Relaxed structures: Fm-3m Pt(111) on P63/mmc Tl(0001)

19 cells of Pt(111) on 12 of Tl(0001), with [32-5] along [1-100]; the film is strained by −0.1% and −0.1% in the plane and +0.3% along its normal. The learned potential PET-MAD placed the film on the substrate, for up to three pairs of terminations. DFT then relaxed up to 6 Å on each side of the interface, with the rest of the substrate held and the rest of the film rigid, and the same atoms of each slab alone.

The interface (Pt114Tl60), relaxed in r2SCAN+rVV10:
174
Lattice="0 12.1204 0 -10.4966 -6.0602 0 0 0 38.4" pbc="T T F"
Tl -8.748 -5.052 6.674
Tl -6.999 -2.022 6.674
Tl -3.5 -2.022 6.674
Tl -8.748 1.008 6.674
Tl -5.25 1.008 6.674
Tl -1.751 1.008 6.674
Tl -6.999 4.038 6.674
Tl -3.5 4.038 6.674
Tl -0.001 4.038 6.674
Tl -5.25 7.068 6.674
Tl -1.751 7.068 6.674
Tl -0.001 10.098 6.674
Tl -8.748 -1.014 9.484
Tl -5.249 -1.014 9.484
Tl -6.999 2.016 9.484
Tl -3.5 2.016 9.484
Tl -0.001 2.016 9.484
Tl -8.748 5.046 9.484
Tl -5.249 5.046 9.484
Tl -1.75 5.046 9.484
Tl -6.999 8.076 9.484
Tl -3.5 8.076 9.484
Tl -0.001 8.076 9.484
Tl -1.75 11.106 9.484
Tl -8.747 -5.05 12.244
Tl -6.998 -2.02 12.244
Tl -3.499 -2.02 12.244
Tl -8.747 1.01 12.244
Tl -5.248 1.01 12.244
Tl -1.749 1.01 12.244
Tl -6.998 4.04 12.244
Tl -3.499 4.04 12.244
Tl 0 4.04 12.244
Tl -5.248 7.07 12.244
Tl -1.749 7.07 12.244
Tl 0 10.1 12.244
Tl -10.442 -4.115 15.049
Tl -6.926 1.963 15.04
Tl -3.444 1.956 15.046
Tl -8.699 4.989 15.044
Tl -5.177 5 15.047
Tl -1.712 11.043 15.04
Tl -8.677 -1.096 15.052
Tl -5.196 -1.079 15.067
Tl -10.429 1.938 15.052
Tl -1.679 4.975 15.052
Tl -6.932 8.013 15.065
Tl -3.433 8.016 15.071
Tl -8.899 -4.984 17.925
Tl -6.947 -2.05 17.942
Tl -3.607 -2.081 17.944
Tl -8.607 0.881 17.88
Tl -1.844 1.031 17.915
Tl -5.15 1.087 17.925
Tl -0.016 3.961 17.916
Tl -3.464 4.071 17.917
Tl -6.972 4.257 17.89
Tl -1.787 6.913 17.93
Tl -5.301 7.16 17.945
Tl -0.24 10.033 17.884
Pt -1.795 3.006 20.198
Pt -6.766 -3.719 20.279
Pt -9.522 -3.382 20.285
Pt -5.136 -1.448 20.285
Pt -0.649 0.44 20.331
Pt -3.462 0.768 20.282
Pt -4.585 3.295 20.326
Pt -0.149 5.279 20.337
Pt -2.895 5.569 20.288
Pt -5.655 5.832 20.346
Pt -3.981 8.123 20.287
Pt -7.913 -1.121 20.353
Pt -6.267 1.088 20.403
Pt -8.393 6.149 20.404
Pt -1.219 7.836 20.415
Pt -2.312 10.364 20.354
Pt -8.999 1.437 20.464
Pt -7.329 3.609 20.46
Pt -10.045 3.964 20.463
Pt -5.296 -3.051 22.613
Pt -8.061 -2.755 22.626
Pt -3.658 -0.803 22.629
Pt -1.993 1.43 22.601
Pt -0.332 3.631 22.602
Pt -3.069 3.969 22.603
Pt -4.169 6.526 22.63
Pt -9.721 -4.962 22.651
Pt -6.41 -0.518 22.663
Pt -9.173 -0.208 22.691
Pt -4.739 1.738 22.654
Pt -7.503 2.042 22.737
Pt -10.278 2.371 22.741
Pt -5.821 4.292 22.688
Pt -8.604 4.612 22.736
Pt -1.429 6.191 22.66
Pt -6.931 6.84 22.658
Pt -2.547 8.767 22.666
Pt -0.896 11.004 22.689
Pt -8.243 -4.335 24.915
Pt -6.588 -2.112 24.91
Pt -9.353 -1.803 24.916
Pt -2.184 -0.165 24.915
Pt -4.933 0.139 24.917
Pt -7.692 0.438 24.943
Pt -10.457 0.759 24.943
Pt -0.52 2.051 24.901
Pt -3.268 2.379 24.903
Pt -6.022 2.693 24.942
Pt -1.609 4.592 24.904
Pt -4.355 4.929 24.916
Pt -7.125 5.249 24.942
Pt -9.913 5.57 24.94
Pt -2.714 7.155 24.919
Pt -5.468 7.475 24.911
Pt -1.076 9.396 24.944
Pt -3.833 9.714 24.912
Pt -8.798 3.008 24.961
Pt -6.774 -3.692 27.169
Pt -9.537 -3.373 27.169
Pt -5.117 -1.459 27.169
Pt -7.879 -1.14 27.169
Pt -0.697 0.455 27.169
Pt -3.46 0.774 27.169
Pt -6.222 1.093 27.169
Pt -8.984 1.412 27.169
Pt -1.802 3.007 27.169
Pt -4.564 3.326 27.169
Pt -7.327 3.644 27.169
Pt -10.089 3.963 27.169
Pt -0.145 5.239 27.169
Pt -2.907 5.558 27.169
Pt -5.669 5.877 27.169
Pt -8.432 6.196 27.169
Pt -1.25 7.791 27.169
Pt -4.012 8.11 27.169
Pt -2.355 10.343 27.169
Pt -9.72 -4.968 29.423
Pt -5.301 -3.054 29.423
Pt -8.063 -2.735 29.423
Pt -3.644 -0.821 29.423
Pt -6.406 -0.502 29.423
Pt -9.168 -0.183 29.423
Pt -1.986 1.411 29.423
Pt -4.748 1.73 29.423
Pt -7.511 2.049 29.423
Pt -10.273 2.368 29.423
Pt -0.329 3.644 29.423
Pt -3.091 3.963 29.423
Pt -5.853 4.282 29.423
Pt -8.616 4.601 29.423
Pt -1.434 6.196 29.423
Pt -4.196 6.515 29.423
Pt -6.958 6.834 29.423
Pt -2.539 8.747 29.423
Pt -0.881 10.98 29.423
Pt -8.25 -4.328 31.717
Pt -6.593 -2.095 31.717
Pt -9.355 -1.776 31.717
Pt -2.173 -0.182 31.717
Pt -4.936 0.137 31.717
Pt -7.698 0.456 31.717
Pt -10.46 0.775 31.717
Pt -0.516 2.051 31.717
Pt -3.278 2.37 31.717
Pt -6.04 2.689 31.717
Pt -8.803 3.008 31.717
Pt -1.621 4.603 31.717
Pt -4.383 4.922 31.717
Pt -7.145 5.241 31.717
Pt -9.908 5.56 31.717
Pt -2.726 7.154 31.717
Pt -5.488 7.473 31.717
Pt -1.068 9.387 31.717
Pt -3.831 9.706 31.717

The strained slab of Fm-3m Pt(111) alone (Pt114), relaxed in r2SCAN+rVV10:
114
Lattice="0 12.1204 0 -10.4966 -6.0602 0 0 0 25.6" pbc="T T F"
Pt -6.759 -3.682 7.129
Pt -9.522 -3.365 7.128
Pt -5.102 -1.452 7.125
Pt -7.864 -1.131 7.128
Pt -0.683 0.463 7.128
Pt -3.446 0.782 7.126
Pt -6.207 1.1 7.127
Pt -8.97 1.419 7.127
Pt -1.788 3.015 7.128
Pt -4.551 3.333 7.125
Pt -7.311 3.652 7.127
Pt -10.074 3.971 7.128
Pt -0.129 5.247 7.128
Pt -2.893 5.566 7.128
Pt -5.655 5.886 7.128
Pt -8.416 6.204 7.129
Pt -1.235 7.799 7.128
Pt -3.998 8.117 7.128
Pt -2.34 10.351 7.128
Pt -9.707 -4.968 9.421
Pt -8.049 -2.735 9.422
Pt -3.629 -0.82 9.42
Pt -6.391 -0.502 9.421
Pt -9.153 -0.184 9.421
Pt -1.972 1.413 9.42
Pt -4.734 1.731 9.42
Pt -7.496 2.049 9.421
Pt -10.258 2.368 9.421
Pt -0.314 3.645 9.422
Pt -3.076 3.964 9.422
Pt -5.838 4.282 9.421
Pt -8.601 4.6 9.421
Pt -1.418 6.197 9.421
Pt -4.181 6.515 9.422
Pt -6.944 6.834 9.422
Pt -2.524 8.749 9.421
Pt -5.285 9.067 9.421
Pt -0.867 10.981 9.421
Pt -8.232 -4.334 11.675
Pt -6.574 -2.1 11.674
Pt -9.336 -1.782 11.675
Pt -2.155 -0.187 11.674
Pt -4.917 0.132 11.674
Pt -7.679 0.451 11.674
Pt -10.44 0.77 11.674
Pt -0.498 2.045 11.674
Pt -3.26 2.365 11.674
Pt -6.022 2.683 11.674
Pt -8.784 3.003 11.674
Pt -1.602 4.598 11.675
Pt -4.364 4.917 11.675
Pt -7.126 5.235 11.674
Pt -9.889 5.554 11.674
Pt -2.706 7.151 11.674
Pt -5.469 7.469 11.675
Pt -1.05 9.382 11.675
Pt -3.812 9.702 11.673
Pt -6.753 -3.697 13.927
Pt -9.516 -3.378 13.927
Pt -5.096 -1.464 13.927
Pt -7.858 -1.145 13.927
Pt -0.677 0.45 13.927
Pt -3.439 0.769 13.927
Pt -6.201 1.088 13.927
Pt -8.963 1.407 13.927
Pt -1.782 3.001 13.927
Pt -4.544 3.32 13.927
Pt -7.306 3.639 13.927
Pt -10.068 3.958 13.927
Pt -0.124 5.234 13.927
Pt -2.886 5.553 13.927
Pt -5.649 5.872 13.927
Pt -8.411 6.191 13.927
Pt -1.229 7.786 13.927
Pt -3.991 8.105 13.927
Pt -2.334 10.337 13.927
Pt -9.7 -4.973 16.181
Pt -8.042 -2.74 16.181
Pt -3.623 -0.827 16.181
Pt -6.385 -0.508 16.181
Pt -9.147 -0.189 16.181
Pt -1.965 1.406 16.181
Pt -4.728 1.725 16.181
Pt -7.49 2.044 16.181
Pt -10.252 2.363 16.181
Pt -0.308 3.639 16.181
Pt -3.07 3.958 16.181
Pt -5.833 4.277 16.181
Pt -8.595 4.596 16.181
Pt -1.413 6.19 16.181
Pt -4.175 6.509 16.181
Pt -6.938 6.828 16.181
Pt -2.518 8.742 16.181
Pt -5.28 9.061 16.181
Pt -0.861 10.975 16.181
Pt -8.229 -4.333 18.475
Pt -6.572 -2.101 18.475
Pt -9.334 -1.782 18.475
Pt -2.152 -0.187 18.475
Pt -4.915 0.132 18.475
Pt -7.677 0.451 18.475
Pt -10.439 0.77 18.475
Pt -0.495 2.046 18.475
Pt -3.257 2.365 18.475
Pt -6.02 2.684 18.475
Pt -8.782 3.003 18.475
Pt -1.6 4.598 18.475
Pt -4.362 4.917 18.475
Pt -7.125 5.235 18.475
Pt -9.887 5.554 18.475
Pt -2.705 7.149 18.475
Pt -5.467 7.468 18.475
Pt -1.048 9.382 18.475
Pt -3.81 9.701 18.475
